Computed properties of RbBaF3 (R3c)

This crystal was derived from FrPbF3 (R3c; itself a constructed crystal) by replacing Pb by Ba, then replacing Fr by Rb.

The geometry is from HSE06 (our DFT code, 480 eV cutoff) under symmetry constraints. Values from r2SCAN (our DFT code) and the hybrid PBE0+SOC (our DFT code) follow a separate relaxation.

Computing times, on virtual CPUs of a shared AMD EPYC server
Method | k-points | One run
HSE06 (our DFT code) | 5×5×5 | 58 s on 4 CPUs
r2SCAN (our DFT code) | 5×5×5 | 51 s on 1 CPU
LAK (VASP) | 5×5×5 | not given
TASK (VASP) | 5×5×5 | not given
PBE0+SOC (our DFT code) | 3×3×3 | 3.1 min on 4 CPUs
HSE06+BSE (VASP) | 3×3×3 | not given
One run is the wall time to compute the 10-atom cell from scratch, at fixed geometry with those k-points, plus any analysis of its bands, orbitals and charges, which differs between methods. Semilocal runs correct the energies, forces and stresses of PBE0+SOC (our DFT code) for a coarse k-mesh, and a single run's time leaves them out. The time of a method with +BSE in its name includes its semilocal bands and screening, but not the run whose gap it borrows.

PBE0 is a global hybrid on PBE. PBE0 typically makes a semiconductor's gap 0.5 eV too wide.

The crystal is trigonal (R3c). Its primitive cell in JSON:
{"lattice_angstrom": [[3.4429, 1.9878, 5.8266], [-3.4429, 1.9878, 5.8266], [0.0, -3.9755, 5.8266]], "species": ["F", "F", "F", "F", "F", "F", "Ba", "Ba", "Rb", "Rb"], "fractional": [[0.044, 0.3952, 0.61], [0.61, 0.044, 0.3952], [0.3952, 0.61, 0.044], [0.11, 0.8952, 0.544], [0.8952, 0.544, 0.11], [0.544, 0.11, 0.8952], [0.2516, 0.2516, 0.2516], [0.7516, 0.7516, 0.7516], [0.9735, 0.9735, 0.9735], [0.4735, 0.4735, 0.4735]]}

Rb has 6 F at 2.81 to 2.92 Å; Ba has 6 F at 2.57 to 2.61 Å.

Property | HSE06 | r2SCAN | PBE0+SOC
Band gap (eV) | 7.57 | 6.37 | 8.23
Formation energy (eV/atom) | −3.462 | −3.582 | n/a
Volume per atom (Å³) | 23.93 | 23.48 | 23.90
Bulk modulus (GPa) | n/a | n/a | 31
Harmonic-mean electron mass (m_e) | n/a | 0.545 | n/a
Shear modulus (GPa) | n/a | n/a | 12

Excitons were added by the Bethe-Salpeter equation (HSE06+BSE, in VASP), on PBEsol bands moved rigidly to the gap of HSE06. The equation's k-mesh and limited bands can put its refractive index 5% off, or 10% near the absorption edge. HSE06's gap is often 1 to 3 eV too narrow in a wide-gap crystal, and about 1 eV in a thin film, which puts the excitons too low by as much, and an index up to 15% too high. In HSE06+BSE, the mean refractive index at 589 nm is 1.53.

At 0 K, HSE06 finds no imaginary vibration at the zone centre.